Relaxed surfaces of Mn6Co13 (R-3)

Miller indices refer to the conventional cell with roughly a = 17.6 Å, c = 5.0 Å. A slab's termination, or an adsorbate's site, needn't be the most stable one. Unless it was free, the lattice is the bulk crystal's, which may come from another functional.

A (11-20) slab (52 Co and 24 Mn atoms, net moment 179.8 μB), relaxed in r2SCAN with the first 36 atoms held:
76
Lattice="4.9435 0 0 1.6478 10.1611 0 0 0 31.4619" pbc="T T F"
Co 3.309 7.493 11.754
Co 5.784 7.491 11.814
Co 3.283 3.494 12.231
Co 0.807 3.442 12.26
Co 2.455 9.589 12.723
Mn 4.932 9.639 12.689
Co 2.488 5.653 13.137
Mn 4.955 5.603 13.171
Co 2.488 1.639 13.6
Co 4.956 1.586 13.629
Co 4.103 7.75 14.046
Co 1.635 7.749 14.106
Co 4.136 3.703 14.531
Mn 1.66 3.758 14.557
Mn 3.328 9.895 15.014
Co 5.812 9.894 15.012
Mn 3.308 5.881 15.462
Co 5.784 5.886 15.522
Co 0.779 1.874 15.94
Mn 3.263 1.873 15.942
Co 2.427 8.02 16.402
Mn 4.911 8.022 16.402
Co 2.455 4.05 16.884
Co 4.931 3.998 16.853
Co 0 0 17.33
Co 2.472 0 17.33
Co 4.136 6.112 17.776
Co 1.661 6.163 17.807
Mn 1.68 2.139 18.258
Co 4.164 2.141 18.257
Mn 3.328 8.288 18.718
Co 5.812 8.287 18.72
Co 0.808 4.275 19.138
Mn 3.284 4.28 19.198
Co 0.779 0.267 19.648
Mn 3.263 0.266 19.646
Mn 1.698 6.961 7.142
Co 4.143 6.959 7.276
Mn 1.701 2.95 7.578
Co 4.137 2.954 7.756
Co 5.739 9.178 8.07
Co 3.296 9.036 8.186
Co 3.278 5.085 8.525
Co 5.721 5.075 8.484
Co 0.786 1.02 8.886
Co 3.268 1.076 8.995
Co 2.512 7.222 9.48
Mn 4.993 7.229 9.459
Co 2.513 3.203 9.923
Mn 4.989 3.209 9.923
Mn 1.625 9.376 10.379
Co 4.1 9.352 10.375
Mn 1.612 5.34 10.835
Co 4.078 5.35 10.86
Mn 1.625 1.321 11.28
Co 4.095 1.379 11.332
Mn 4.936 6.41 20.115
Co 2.455 6.463 20.12
Co 2.489 2.407 20.6
Co 4.95 2.406 20.568
Co 1.631 8.568 21.039
Co 4.115 8.534 21.07
Co 4.116 4.508 21.504
Mn 1.632 4.565 21.467
Co 4.13 0.558 21.942
Mn 1.652 0.523 21.989
Co 3.342 6.658 22.432
Co 5.823 6.713 22.437
Co 0.84 2.694 22.857
Co 3.306 2.695 22.876
Co 2.418 8.737 23.231
Mn 4.883 8.811 23.434
Co 2.454 4.792 23.658
Mn 4.895 4.825 23.827
Mn 4.909 0.809 24.239
Co 2.438 0.989 24.2

A (11-20) slab (52 Co and 24 Mn atoms, net moment 179.6 μB), relaxed in r2SCAN with the first 36 atoms held:
76
Lattice="4.9435 0 0 1.6478 10.1611 0 0 0 31.4314" pbc="T T F"
Mn 4.932 6.403 11.781
Co 2.455 6.458 11.807
Co 4.956 2.412 12.232
Co 2.488 2.411 12.292
Co 4.103 8.522 12.738
Co 1.635 8.575 12.709
Co 4.103 4.508 13.201
Mn 1.636 4.558 13.167
Mn 1.66 0.523 13.649
Co 4.136 0.572 13.614
Co 3.309 6.667 14.106
Co 5.784 6.719 14.078
Co 0.807 2.67 14.524
Co 3.283 2.668 14.583
Co 2.488 8.784 15.009
Mn 4.955 8.838 15.035
Co 2.517 4.814 15.49
Mn 4.976 4.815 15.492
Mn 4.955 0.8 15.94
Co 2.488 0.805 16
Mn 1.615 6.954 16.42
Co 4.075 6.954 16.418
Mn 1.615 2.942 16.88
Co 4.075 2.94 16.88
Co 3.283 9.079 17.331
Co 5.751 9.13 17.362
Co 0.824 5.081 17.808
Co 3.296 5.081 17.808
Co 0.841 1.031 18.254
Co 3.309 1.082 18.285
Co 2.517 7.221 18.735
Mn 4.976 7.219 18.736
Co 2.517 3.207 19.198
Mn 4.976 3.208 19.196
Co 4.103 9.356 19.615
Mn 1.636 9.361 19.676
Mn 3.362 5.828 7.136
Co 5.843 5.726 7.377
Mn 3.341 1.872 7.615
Co 0.836 1.893 7.765
Mn 4.955 8.047 8.019
Co 2.444 8.046 8.167
Co 2.414 4.018 8.548
Co 4.876 3.953 8.558
Co 2.4 0.002 8.958
Co 6.553 10.151 8.989
Co 4.136 6.129 9.444
Co 1.669 6.166 9.482
Mn 1.672 2.128 9.953
Co 4.138 2.128 9.97
Mn 3.331 8.295 10.387
Co 5.805 8.275 10.403
Co 0.803 4.269 10.834
Mn 3.276 4.285 10.866
Co 0.772 0.263 11.343
Mn 3.253 0.258 11.308
Mn 1.626 5.346 20.146
Co 4.084 5.345 20.137
Mn 1.639 1.332 20.581
Co 4.1 1.378 20.589
Co 3.311 7.473 21.064
Co 5.766 7.476 21.07
Co 0.817 3.458 21.549
Co 3.274 3.499 21.506
Co 2.475 9.587 21.968
Mn 4.929 9.632 21.958
Mn 4.967 5.605 22.508
Co 2.511 5.655 22.476
Co 5.005 1.536 22.89
Co 2.518 1.631 22.888
Co 1.628 7.797 23.253
Co 4.098 7.77 23.331
Co 4.04 3.547 23.648
Mn 1.577 3.711 23.886
Co 5.769 9.885 24.153
Mn 3.264 9.935 24.287
